Relaxed structures: P4/mmm Sr2Nb5O9(001) on Pnma IrSi(101)

6 cells of Sr2Nb5O9(001) on 4 of IrSi(101), with [100] along [10-1]; the film is strained by +4.6% and +0.7% in the plane and −1.4% along its normal. The learned potential PET-MAD placed the film on the substrate, for up to three pairs of terminations. DFT then relaxed up to 6 Å on each side of the interface, with the rest of the substrate held and the rest of the film rigid, and the same atoms of each slab alone.

The interface (48 Ir, 30 Nb, 54 O, 48 Si and 12 Sr atoms), relaxed in r2SCAN+rVV10:
192
Lattice="0 8.3399 0 -12.9905 0 0 0 0 38.4" pbc="T T F"
Si -12.187 4.07 7.543
Si -8.939 4.07 7.543
Si -5.692 4.07 7.543
Si -2.444 4.07 7.543
Si -12.184 0.392 7.974
Si -8.936 0.392 7.974
Si -5.689 0.392 7.974
Si -2.441 0.392 7.974
Ir -10.56 2.258 8.139
Ir -7.312 2.258 8.139
Ir -4.065 2.258 8.139
Ir -0.817 2.258 8.139
Ir -12.183 6.362 8.279
Ir -8.935 6.362 8.279
Ir -5.688 6.362 8.279
Ir -2.44 6.362 8.279
Ir -10.559 8.289 9.834
Ir -7.312 8.289 9.834
Ir -4.064 8.289 9.834
Ir -0.816 8.289 9.834
Ir -12.183 4.035 9.914
Ir -8.935 4.035 9.914
Ir -5.687 4.035 9.914
Ir -2.44 4.035 9.914
Si -10.558 5.847 9.977
Si -7.31 5.847 9.977
Si -4.062 5.847 9.977
Si -0.815 5.847 9.977
Si -10.555 2.252 10.56
Si -7.308 2.252 10.56
Si -4.06 2.252 10.56
Si -0.812 2.252 10.56
Si -12.182 0.346 11.556
Si -8.934 0.346 11.556
Si -5.686 0.346 11.556
Si -2.439 0.346 11.556
Si -12.176 5.109 12.077
Si -8.929 5.109 12.077
Si -5.681 5.109 12.077
Si -2.434 5.109 12.077
Ir -12.179 2.663 12.306
Ir -8.931 2.663 12.306
Ir -5.683 2.663 12.306
Ir -2.436 2.663 12.306
Ir -10.555 6.856 12.256
Ir -7.307 6.856 12.256
Ir -4.059 6.856 12.256
Ir -0.812 6.856 12.256
Ir -4.065 4.594 13.925
Ir -0.794 4.603 13.93
Ir -12.107 0.393 13.992
Ir -8.936 0.432 14.048
Ir -5.806 0.414 14.019
Ir -2.417 0.387 13.986
Ir -10.508 4.616 13.958
Ir -7.388 4.63 14.04
Si -4.077 2.112 14.131
Si -0.792 2.143 14.143
Si -10.543 2.201 14.22
Si -7.359 2.227 14.274
Si -4.047 6.904 14.65
Si -10.547 6.915 14.683
Si -0.818 6.915 14.671
Si -7.353 6.947 14.811
Si -12.167 5.03 15.665
Si -5.685 4.991 15.684
Si -2.429 4.999 15.652
Si -8.971 4.986 15.81
Si -12.193 1.352 16.23
Si -5.658 1.393 16.218
Si -2.409 1.428 16.215
Ir -4.065 3.163 16.285
Ir -0.709 3.199 16.312
Si -8.966 1.482 16.385
Ir -10.711 3.214 16.402
Ir -12.203 7.294 16.419
Ir -5.543 7.267 16.432
Ir -2.441 7.31 16.423
Ir -7.263 3.247 16.547
Ir -9.094 7.361 16.515
Ir -7.214 0.747 17.893
Ir -4.068 0.898 18.007
Ir -0.793 0.898 18.01
Ir -10.708 0.962 18.097
Ir -5.432 4.954 18.147
Ir -2.381 4.992 18.104
Si -7.329 6.588 18.093
Ir -12.315 4.997 18.183
Ir -9.423 5.082 18.166
Si -4.02 6.885 18.33
Si -0.83 6.891 18.294
Si -10.733 6.965 18.425
Si -3.831 3.142 18.636
Si -0.84 3.164 18.694
Si -6.413 2.781 18.956
Si -10.725 3.189 19.035
O -6.839 2.852 20.621
Sr -8.451 0.749 20.792
O -10.823 3.118 20.816
Sr -12.434 0.742 20.869
Sr -8.413 5.028 21.005
Sr -3.773 0.814 21.083
O -10.957 7 21.075
O -7.01 7.087 21.054
O -2.42 2.982 21.217
Sr -12.642 5.107 21.2
Sr -3.937 5.071 21.209
O -2.313 7.062 21.162
O -6.63 0.847 22.834
O -10.576 0.862 22.755
O -4.587 2.805 22.786
O -12.811 2.889 22.847
Nb -10.624 2.937 22.85
Nb -6.471 2.909 22.823
O -8.633 3.003 22.783
O -6.416 4.965 22.753
Nb -6.426 7.13 22.81
O -4.498 7.174 22.8
Nb -1.766 2.921 22.918
Nb -10.597 7.097 22.907
Nb -1.813 7.126 22.929
O -1.888 0.852 22.971
O -10.707 5.018 22.995
O -1.789 5.023 22.989
O -12.883 7.16 22.973
O -8.67 7.021 23.086
O -10.778 2.863 24.74
O -6.616 2.943 24.71
O -2.363 2.943 24.747
O -6.561 7.056 24.77
O -2.389 7.095 24.769
O -10.957 7.194 24.806
Sr -8.534 0.825 24.908
Sr -4.176 0.845 24.918
Sr -8.525 5.034 24.925
Sr -12.776 0.819 24.963
Sr -12.807 5.067 24.992
Sr -4.232 5.055 24.998
O -10.817 0.85 26.652
O -6.487 0.85 26.652
O -2.157 0.85 26.652
O -12.982 2.936 26.653
O -8.652 2.936 26.653
O -4.322 2.936 26.653
O -10.817 5.02 26.652
O -6.487 5.02 26.652
O -2.157 5.02 26.652
O -12.982 7.106 26.653
O -8.652 7.106 26.653
O -4.322 7.106 26.653
Nb -10.812 2.936 26.828
Nb -6.482 2.936 26.828
Nb -2.152 2.936 26.828
Nb -10.812 7.106 26.828
Nb -6.482 7.106 26.828
Nb -2.152 7.106 26.828
O -12.98 0.851 28.714
O -8.65 0.851 28.714
O -4.32 0.851 28.714
O -12.98 5.021 28.714
O -8.65 5.021 28.714
O -4.32 5.021 28.714
Nb -10.812 0.847 28.817
Nb -6.482 0.847 28.817
Nb -2.152 0.847 28.817
Nb -8.662 2.935 28.828
Nb -4.332 2.935 28.828
Nb -0.002 2.935 28.828
Nb -10.812 5.017 28.817
Nb -6.482 5.017 28.817
Nb -2.152 5.017 28.817
Nb -8.662 7.105 28.828
Nb -4.332 7.105 28.828
Nb -0.002 7.105 28.828
Nb -10.803 2.943 30.733
Nb -6.472 2.943 30.733
Nb -2.142 2.943 30.733
Nb -10.803 7.113 30.733
Nb -6.472 7.113 30.733
Nb -2.142 7.113 30.733
O -8.66 2.938 30.848
O -4.33 2.938 30.848
O 0.001 2.938 30.848
O -8.66 7.109 30.848
O -4.33 7.109 30.848
O 0.001 7.109 30.848
O -10.825 0.854 30.871
O -6.494 0.854 30.871
O -2.164 0.854 30.871
O -10.825 5.024 30.871
O -6.494 5.024 30.871
O -2.164 5.024 30.871

The strained slab of P4/mmm Sr2Nb5O9(001) alone (30 Nb, 54 O and 12 Sr atoms), relaxed in r2SCAN+rVV10:
96
Lattice="0 8.3399 0 -12.9905 0 0 0 0 23.04" pbc="T T F"
O -2.24 2.523 6.553
O -10.495 3.071 6.578
O -6.97 3.075 6.576
O -11.372 7.187 6.557
O -6.099 7.185 6.558
O -2.229 7.418 6.596
Sr -4.237 0.798 6.911
Sr -0.248 0.797 6.911
Sr -8.738 1.232 6.923
Sr -8.737 4.876 6.954
Sr -12.986 5.284 6.952
Sr -4.497 5.275 6.954
O -2.244 5.087 8.216
O -8.736 7.244 8.181
O -4.427 3.042 8.317
O -0.054 3.044 8.315
O -10.929 0.962 8.411
O -6.547 0.961 8.409
Nb -2.244 3.026 8.385
O -10.892 5.12 8.442
O -6.585 5.121 8.445
Nb -10.854 7.229 8.402
Nb -6.624 7.228 8.402
Nb -10.965 3.026 8.454
Nb -6.513 3.025 8.455
Nb -2.244 7.171 8.526
O -4.346 7.176 8.611
O -0.13 7.177 8.616
O -2.244 0.879 8.708
O -8.732 3.014 8.711
O -2.236 3.115 10.336
O -10.829 7.216 10.343
O -6.633 7.218 10.342
O -10.981 3.022 10.38
O -6.48 3.021 10.381
O -2.235 6.989 10.428
Sr -4.409 0.909 10.631
Sr -0.078 0.906 10.63
Sr -8.739 5.041 10.646
Sr -8.739 0.962 10.655
Sr -4.404 5.114 10.677
Sr -0.082 5.116 10.676
O -10.904 0.923 12.27
O -6.574 0.923 12.27
O -2.243 0.923 12.27
O -8.739 3.008 12.27
O -4.409 3.008 12.27
O -0.079 3.008 12.27
O -10.904 5.093 12.27
O -6.574 5.093 12.27
O -2.243 5.093 12.27
O -8.739 7.178 12.27
O -4.409 7.178 12.27
O -0.079 7.178 12.27
Nb -10.899 3.008 12.446
Nb -6.568 3.008 12.446
Nb -2.238 3.008 12.446
Nb -10.899 7.178 12.446
Nb -6.568 7.178 12.446
Nb -2.238 7.178 12.446
O -8.737 0.923 14.331
O -4.406 0.923 14.331
O -0.076 0.923 14.331
O -8.737 5.093 14.331
O -4.406 5.093 14.331
O -0.076 5.093 14.331
Nb -10.899 0.919 14.434
Nb -6.569 0.919 14.434
Nb -2.238 0.919 14.434
Nb -8.749 3.008 14.445
Nb -4.419 3.008 14.445
Nb -0.089 3.008 14.445
Nb -10.899 5.089 14.434
Nb -6.569 5.089 14.434
Nb -2.238 5.089 14.434
Nb -8.749 7.178 14.445
Nb -4.419 7.178 14.445
Nb -0.089 7.178 14.445
Nb -10.889 3.016 16.351
Nb -6.559 3.016 16.351
Nb -2.229 3.016 16.351
Nb -10.889 7.186 16.351
Nb -6.559 7.186 16.351
Nb -2.229 7.186 16.351
O -10.911 0.926 16.488
O -6.581 0.926 16.488
O -2.251 0.926 16.488
O -8.746 3.011 16.466
O -4.416 3.011 16.466
O -0.086 3.011 16.466
O -10.911 5.096 16.488
O -6.581 5.096 16.488
O -2.251 5.096 16.488
O -8.746 7.181 16.466
O -4.416 7.181 16.466
O -0.086 7.181 16.466

The interface (48 Ir, 30 Nb, 54 O, 48 Si and 12 Sr atoms), relaxed in r2SCAN+rVV10:
192
Lattice="0 8.3399 0 -12.9905 0 0 0 0 38.4" pbc="T T F"
Si -12.187 4.07 7.546
Si -8.939 4.07 7.546
Si -5.692 4.07 7.546
Si -2.444 4.07 7.546
Si -12.184 0.392 7.977
Si -8.936 0.392 7.977
Si -5.689 0.392 7.977
Si -2.441 0.392 7.977
Ir -10.56 2.258 8.142
Ir -7.312 2.258 8.142
Ir -4.065 2.258 8.142
Ir -0.817 2.258 8.142
Ir -12.183 6.362 8.282
Ir -8.935 6.362 8.282
Ir -5.688 6.362 8.282
Ir -2.44 6.362 8.282
Ir -10.559 8.289 9.836
Ir -7.312 8.289 9.836
Ir -4.064 8.289 9.836
Ir -0.816 8.289 9.836
Ir -12.183 4.035 9.916
Ir -8.935 4.035 9.916
Ir -5.687 4.035 9.916
Ir -2.44 4.035 9.916
Si -10.558 5.847 9.98
Si -7.31 5.847 9.98
Si -4.062 5.847 9.98
Si -0.815 5.847 9.98
Si -10.555 2.252 10.563
Si -7.308 2.252 10.563
Si -4.06 2.252 10.563
Si -0.812 2.252 10.563
Si -12.182 0.346 11.559
Si -8.934 0.346 11.559
Si -5.686 0.346 11.559
Si -2.439 0.346 11.559
Si -12.176 5.109 12.08
Si -8.929 5.109 12.08
Si -5.681 5.109 12.08
Si -2.434 5.109 12.08
Ir -12.179 2.663 12.309
Ir -8.931 2.663 12.309
Ir -5.683 2.663 12.309
Ir -2.436 2.663 12.309
Ir -10.555 6.856 12.259
Ir -7.307 6.856 12.259
Ir -4.059 6.856 12.259
Ir -0.812 6.856 12.259
Ir -4.034 4.595 13.909
Ir -8.974 0.441 14.042
Ir -5.724 0.386 13.974
Ir -2.374 0.394 13.976
Ir -7.405 4.609 13.956
Ir -0.713 4.617 13.968
Ir -12.163 0.404 14.052
Si -4.054 2.119 14.11
Ir -10.58 4.648 14.078
Si -7.321 2.171 14.184
Si -0.791 2.185 14.194
Si -10.571 2.201 14.254
Si -7.34 6.921 14.671
Si -4.061 6.922 14.659
Si -0.796 6.922 14.684
Si -10.549 6.982 14.844
Si -5.673 5.033 15.586
Si -2.426 5.028 15.617
Si -12.214 5.02 15.821
Si -8.924 4.979 15.788
Si -5.621 1.386 16.177
Si -2.445 1.384 16.186
Si -8.863 1.538 16.333
Ir -3.999 3.188 16.278
Si -12.299 1.41 16.356
Ir -7.101 3.219 16.37
Ir -0.922 3.211 16.393
Ir -5.694 7.296 16.39
Ir -2.457 7.315 16.397
Ir -10.7 3.185 16.511
Ir -8.756 7.398 16.519
Ir -12.342 7.333 16.571
Ir -10.529 0.827 18.056
Ir -4.114 0.935 18.059
Ir -1.047 0.937 18.106
Ir -2.565 5.03 18.128
Ir -6.978 0.949 18.159
Ir -8.707 5.035 18.164
Ir -5.592 5.07 18.222
Si -10.567 6.711 18.161
Si -4.06 6.92 18.241
Ir -12.515 4.962 18.306
Si -7.205 6.933 18.358
Si -0.963 6.921 18.383
Si -4.049 3.252 18.635
Si -7.24 3.233 18.738
Si -0.999 3.171 18.915
Si -10.531 3.496 18.852
Nb -5.38 1.016 20.388
Nb -10.264 0.98 20.496
O -10.361 3.19 20.64
Nb -10.493 5.439 20.616
Nb -1.427 5.404 20.616
O -1.277 3.2 20.75
Nb -1.364 1.021 20.905
Nb -5.595 5.25 20.917
O -12.24 1.043 20.985
O -3.436 1.086 20.987
O -5.595 3.028 20.976
O -3.513 5.349 21.032
O -10.132 7.393 20.979
O -1.432 7.372 21.037
O -5.585 7.454 20.965
O -8.424 1.179 21.084
O -7.54 5.361 21.057
O -12.392 5.473 21.131
O -12.236 3.228 22.939
O -7.929 3.224 22.91
Nb -1.385 3.185 22.902
Nb -10.094 3.332 22.863
Nb -12.272 1.136 22.999
Nb -8.003 1.137 22.989
Nb -3.458 1.135 23.02
Nb -5.745 3.149 22.967
O -3.538 3.206 22.98
Nb -7.89 5.305 22.968
Nb -3.59 5.293 23.035
Nb -10.08 7.334 23.042
O -7.918 7.402 22.966
Nb -5.738 7.471 22.986
Nb -12.213 5.302 23.106
O -12.236 7.393 23.083
O -3.558 7.396 23.058
Nb -1.397 7.425 23.082
Nb -10.051 1.14 24.906
Nb -5.755 1.141 24.934
Nb -1.395 1.151 24.95
Nb -10.056 5.294 24.935
Nb -5.744 5.299 24.908
Nb -1.427 5.297 24.948
O -10.068 3.214 25.015
O -12.219 1.161 25.139
O -7.902 1.155 25.141
O -5.74 3.215 25.128
O -1.391 3.222 25.063
O -7.912 5.287 25.121
O -5.752 7.399 25.131
O -3.575 1.151 25.157
O -12.225 5.295 25.213
O -3.583 5.295 25.173
O -10.039 7.396 25.168
O -1.397 7.392 25.198
Sr -12.166 3.218 26.766
Sr -7.836 3.218 26.766
Sr -3.506 3.218 26.766
Sr -12.166 7.388 26.766
Sr -7.836 7.388 26.766
Sr -3.506 7.388 26.766
O -10.115 1.139 27.036
O -5.785 1.139 27.036
O -1.455 1.139 27.036
O -10.115 5.309 27.036
O -5.785 5.309 27.036
O -1.455 5.309 27.036
O -12.188 1.132 28.921
Nb -9.879 1.132 28.949
O -7.858 1.132 28.921
Nb -5.549 1.132 28.949
O -3.528 1.132 28.921
Nb -1.219 1.132 28.949
O -12.188 5.302 28.921
Nb -9.879 5.302 28.949
O -7.858 5.302 28.921
Nb -5.549 5.302 28.949
O -3.528 5.302 28.921
Nb -1.219 5.302 28.949
O -9.852 3.22 28.966
O -5.522 3.22 28.966
O -1.192 3.22 28.966
O -9.852 7.389 28.966
O -5.522 7.389 28.966
O -1.192 7.389 28.966
Sr -11.869 3.218 30.494
Sr -7.538 3.218 30.494
Sr -3.208 3.218 30.494
Sr -11.869 7.388 30.494
Sr -7.538 7.388 30.494
Sr -3.208 7.388 30.494
O -10.313 1.136 30.835
O -5.983 1.136 30.835
O -1.653 1.136 30.835
O -10.313 5.306 30.835
O -5.983 5.306 30.835
O -1.653 5.306 30.835

The strained slab of P4/mmm Sr2Nb5O9(001) alone (30 Nb, 54 O and 12 Sr atoms), relaxed in r2SCAN+rVV10:
96
Lattice="0 8.3399 0 -12.9905 0 0 0 0 23.04" pbc="T T F"
O -12.196 1.046 6.6
O -7.866 1.047 6.6
O -3.536 1.048 6.6
O -10.029 3.133 6.582
O -5.699 3.133 6.581
O -1.367 3.133 6.582
O -12.196 5.217 6.601
O -7.866 5.216 6.6
O -3.536 5.217 6.599
O -10.03 7.303 6.582
O -5.699 7.303 6.581
O -1.367 7.303 6.582
Nb -10.032 1.05 6.695
Nb -5.703 1.05 6.692
Nb -1.369 1.051 6.694
Nb -10.029 5.22 6.695
Nb -5.698 5.22 6.693
Nb -1.368 5.22 6.694
Nb -12.192 1.048 8.617
Nb -7.855 1.048 8.615
Nb -3.528 1.048 8.614
Nb -10.027 3.133 8.62
Nb -5.698 3.131 8.618
Nb -1.37 3.13 8.619
Nb -12.188 5.218 8.616
Nb -7.861 5.218 8.615
Nb -3.533 5.218 8.614
Nb -10.027 7.3 8.62
Nb -5.698 7.302 8.618
Nb -1.37 7.302 8.62
O -12.195 3.133 8.699
O -7.863 3.133 8.698
O -3.535 3.133 8.697
O -12.195 7.303 8.699
O -7.863 7.303 8.698
O -3.535 7.303 8.698
Nb -10.037 1.048 10.598
Nb -5.708 1.048 10.599
Nb -1.378 1.048 10.598
Nb -10.037 5.219 10.598
Nb -5.706 5.218 10.599
Nb -1.378 5.219 10.598
O -12.202 1.047 10.787
O -7.871 1.047 10.787
O -3.542 1.047 10.787
O -10.026 3.133 10.77
O -5.697 3.133 10.769
O -1.368 3.134 10.769
O -12.202 5.217 10.787
O -7.871 5.217 10.787
O -3.542 5.217 10.787
O -10.026 7.304 10.77
O -5.697 7.303 10.769
O -1.368 7.303 10.769
Sr -12.139 3.131 12.405
Sr -7.809 3.131 12.405
Sr -3.478 3.131 12.405
Sr -12.139 7.301 12.405
Sr -7.809 7.301 12.405
Sr -3.478 7.301 12.405
O -10.088 1.052 12.675
O -5.758 1.052 12.675
O -1.428 1.052 12.675
O -10.088 5.222 12.675
O -5.758 5.222 12.675
O -1.428 5.222 12.675
O -12.161 1.045 14.561
Nb -9.852 1.045 14.589
O -7.831 1.045 14.561
Nb -5.521 1.045 14.589
O -3.501 1.045 14.561
Nb -1.191 1.045 14.589
O -9.825 3.132 14.605
O -5.495 3.132 14.605
O -1.165 3.132 14.605
O -12.161 5.215 14.561
Nb -9.852 5.215 14.589
O -7.831 5.215 14.561
Nb -5.521 5.215 14.589
O -3.501 5.215 14.561
Nb -1.191 5.215 14.589
O -9.825 7.302 14.605
O -5.495 7.302 14.605
O -1.165 7.302 14.605
Sr -11.841 3.131 16.133
Sr -7.511 3.131 16.133
Sr -3.181 3.131 16.133
Sr -11.841 7.301 16.133
Sr -7.511 7.301 16.133
Sr -3.181 7.301 16.133
O -10.286 1.049 16.475
O -5.956 1.049 16.475
O -1.626 1.049 16.475
O -10.286 5.219 16.475
O -5.956 5.219 16.475
O -1.626 5.219 16.475
